Relaxed crystal structures

CeTh7O16 (Fm-3m), relaxed in r2SCAN:
{"group": "Fm-3m", "cell": {"a": 11.166}, "sites": [["Ce", "4a", 0, 0, 0], ["Th", "4b", 0.5, 0.5, 0.5], ["Th", "24d", 0, 0.25, 0.25], ["O", "32f", 0.1239, 0.1239, 0.1239], ["O", "32f", 0.3748, 0.3748, 0.3748]]}

CeTi7O16 (Cm), relaxed in r2SCAN:
{"group": "Cm", "cell": {"a": 12.224, "b": 3.75, "c": 12.697, "beta": 94.99}, "sites": [["Ce", "2a", 0.2186, 0, 0.1061], ["Ti", "2a", 0.9413, 0, 0.1568], ["Ti", "2a", 0.0984, 0, 0.3679], ["Ti", "2a", 0.8, 0, 0.3684], ["Ti", "2a", 0.122, 0, 0.6503], ["Ti", "2a", 0.83, 0, 0.6528], ["Ti", "2a", -0.0213, 0, 0.8717], ["Ti", "2a", 0.6796, 0, 0.8552], ["O", "2a", -0.0095, 0, 1.0158], ["O", "2a", 0.4044, 0, 0.1351], ["O", "2a", 0.779, 0, 0.1922], ["O", "2a", 0.0879, 0, 0.2059], ["O", "2a", 0.9453, 0, 0.324], ["O", "2a", 0.264, 0, 0.3499], ["O", "2a", 0.6329, 0, 0.3659], ["O", "2a", 0.8318, 0, 0.51], ["O", "2a", 0.0904, 0, 0.5139], ["O", "2a", 0.2875, 0, 0.6587], ["O", "2a", 0.6566, 0, 0.6854], ["O", "2a", -0.0224, 0, 0.696], ["O", "2a", 0.8305, 0, 0.8281], ["O", "2a", 0.1496, 0, 0.8394], ["O", "2a", 0.5162, 0, 0.8596], ["O", "2a", 0.7085, 0, -0.0015]]}

CeThTi6O16 (Cm), relaxed in r2SCAN:
{"group": "Cm", "cell": {"a": 12.535, "b": 3.788, "c": 12.934, "beta": 106.84}, "sites": [["Ce", "2a", 0.7326, 0, 0.8527], ["Th", "2a", 0.2802, 0, 0.1621], ["Ti", "2a", 0.0489, 0, 0.9047], ["Ti", "2a", 0.9582, 0, 0.0946], ["Ti", "2a", 0.9627, 0, 0.6082], ["Ti", "2a", 0.0251, 0, 0.3935], ["Ti", "2a", 0.2574, 0, 0.6061], ["Ti", "2a", 0.7303, 0, 0.397], ["O", "2a", 1.0295, 0, 0.7514], ["O", "2a", -0.0471, 0, 0.2493], ["O", "2a", 0.5694, 0, 0.8976], ["O", "2a", 0.4444, 0, 0.1071], ["O", "2a", 0.2131, 0, 0.9286], ["O", "2a", 0.7926, 0, 0.0686], ["O", "2a", 0.9108, 0, 0.9314], ["O", "2a", 0.0969, 0, 0.0709], ["O", "2a", 0.2686, 0, 0.7454], ["O", "2a", 0.7241, 0, 0.2577], ["O", "2a", 0.0923, 0, 0.564], ["O", "2a", 0.8955, 0, 0.4365], ["O", "2a", 0.7762, 0, 0.5779], ["O", "2a", 0.21, 0, 0.4206], ["O", "2a", 0.4166, 0, 0.6054], ["O", "2a", 0.5694, 0, 0.3933]]}

CeTh6HfO16 (F-43m), relaxed in r2SCAN:
{"group": "F-43m", "cell": {"a": 11.105}, "sites": [["Ce", "4a", 0, 0, 0], ["Hf", "4b", 0.5, 0.5, 0.5], ["Th", "24g", -0.0019, 0.25, 0.25], ["O", "16e", 0.1342, 0.1342, 0.1342], ["O", "16e", 0.8838, 0.8838, 0.8838], ["O", "16e", 0.3923, 0.3923, 0.3923], ["O", "16e", 0.6357, 0.6357, 0.6357]]}

CeTh7O16 (R-3m), relaxed in r2SCAN:
{"group": "R-3m", "cell": {"a": 3.95, "c": 77.269}, "sites": [["Ce", "3a", 0, 0, 0], ["Th", "3b", 0, 0, 0.5], ["Th", "6c", 0, 0, 0.1247], ["Th", "6c", 0, 0, 0.2506], ["Th", "6c", 0, 0, 0.374], ["O", "6c", 0, 0, 0.0302], ["O", "6c", 0, 0, 0.0932], ["O", "6c", 0, 0, 0.1562], ["O", "6c", 0, 0, 0.2192], ["O", "6c", 0, 0, 0.2821], ["O", "6c", 0, 0, 0.3431], ["O", "6c", 0, 0, 0.4056], ["O", "6c", 0, 0, 0.4685]]}

CeTh7O16 (C2/m), relaxed in r2SCAN:
{"group": "C2/m", "cell": {"a": 25.876, "b": 3.949, "c": 6.838, "beta": 95.06}, "sites": [["Ce", "2a", 0, 0, 0], ["Th", "2d", 0, 0.5, 0.5], ["Th", "4i", 0.1243, 0, 0.3739], ["Th", "4i", 0.2498, 0, 0.7503], ["Th", "4i", 0.3762, 0, 0.1245], ["O", "4i", 0.0921, 0, 0.0304], ["O", "4i", 0.2185, 0, 0.4059], ["O", "4i", 0.3443, 0, 0.7818], ["O", "4i", 0.4696, 0, 0.1531], ["O", "4i", 0.5931, 0, 0.5311], ["O", "4i", 0.7185, 0, 0.9063], ["O", "4i", 0.8444, 0, 0.2811], ["O", "4i", 0.9695, 0, 0.66]]}

CeTh7O16 (Fmmm), relaxed in r2SCAN:
{"group": "Fmmm", "cell": {"a": 7.896, "b": 11.165, "c": 15.789}, "sites": [["Ce", "4a", 0, 0, 0], ["Th", "4b", 0, 0, 0.5], ["Th", "8i", 0, 0, 0.249], ["Th", "16j", 0.25, 0.25, 0.1243], ["O", "16o", 0.2473, 0.1238, 0], ["O", "16m", 0, 0.1236, 0.1234], ["O", "16m", 0, 0.3747, 0.1247], ["O", "16k", 0.25, 0.1252, 0.25]]}

CeTh6ZrO16 (R-3m), relaxed in r2SCAN:
{"group": "R-3m", "cell": {"a": 3.92, "c": 76.02}, "sites": [["Ce", "3a", 0, 0, 0], ["Zr", "3b", 0, 0, 0.5], ["Th", "6c", 0, 0, 0.1279], ["Th", "6c", 0, 0, 0.2486], ["Th", "6c", 0, 0, 0.3751], ["O", "6c", 0, 0, 0.0309], ["O", "6c", 0, 0, 0.0955], ["O", "6c", 0, 0, 0.1588], ["O", "6c", 0, 0, 0.2163], ["O", "6c", 0, 0, 0.2808], ["O", "6c", 0, 0, 0.3434], ["O", "6c", 0, 0, 0.4073], ["O", "6c", 0, 0, 0.4721]]}

CeTh6HfO16 (Cm), no spin, relaxed in r2SCAN:
{"group": "Cm", "cell": {"a": 25.443, "b": 3.918, "c": 6.779, "beta": 95.2}, "sites": [["Ce", "2a", 0.0006, 0, 0.0015], ["Hf", "2a", 0.4996, 0, 0.4974], ["Th", "2a", 0.1201, 0, 0.3747], ["Th", "2a", 0.2507, 0, 0.7495], ["Th", "2a", 0.8803, 0, 0.6256], ["Th", "2a", 0.6213, 0, 0.8711], ["Th", "2a", 0.7495, 0, 0.251], ["Th", "2a", 0.3787, 0, 0.1289], ["O", "2a", 0.0906, 0, 0.0279], ["O", "2a", 0.9107, 0, 0.9696], ["O", "2a", 0.218, 0, 0.4061], ["O", "2a", 0.0277, 0, 0.3461], ["O", "2a", 0.8471, 0, 0.2837], ["O", "2a", 0.1534, 0, 0.715], ["O", "2a", 0.9743, 0, 0.6405], ["O", "2a", 0.7826, 0, 0.5942], ["O", "2a", 0.5851, 0, 0.5289], ["O", "2a", 0.4137, 0, 0.4754], ["O", "2a", 0.7175, 0, 0.9056], ["O", "2a", 0.5261, 0, 0.835], ["O", "2a", 0.347, 0, 0.7826], ["O", "2a", 0.653, 0, 0.2199], ["O", "2a", 0.4729, 0, 0.1758], ["O", "2a", 0.2826, 0, 0.095]]}

CeTh6HfO16 (C2), no spin, relaxed in r2SCAN:
{"group": "C2", "cell": {"a": 25.422, "b": 3.938, "c": 6.775, "beta": 95.29}, "sites": [["Ce", "2a", 0, 0, 0], ["Th", "4c", 0.1204, 0.0057, 0.3745], ["Th", "4c", 0.1212, 0.5043, 0.8706], ["Th", "4c", 0.2495, 0.5052, 0.2504], ["Hf", "2b", 0, 0.5662, 0.5], ["O", "4c", 0.0267, 0.5048, 0.8299], ["O", "4c", 0.0272, 0.989, 0.3502], ["O", "4c", 0.0858, 0.5061, 0.5266], ["O", "4c", 0.09, 0.0056, 0.0289], ["O", "4c", 0.1532, 0.0052, 0.7159], ["O", "4c", 0.1532, 0.5054, 0.2189], ["O", "4c", 0.2178, 0.0054, 0.4057], ["O", "4c", 0.2175, 0.505, 0.9051]]}
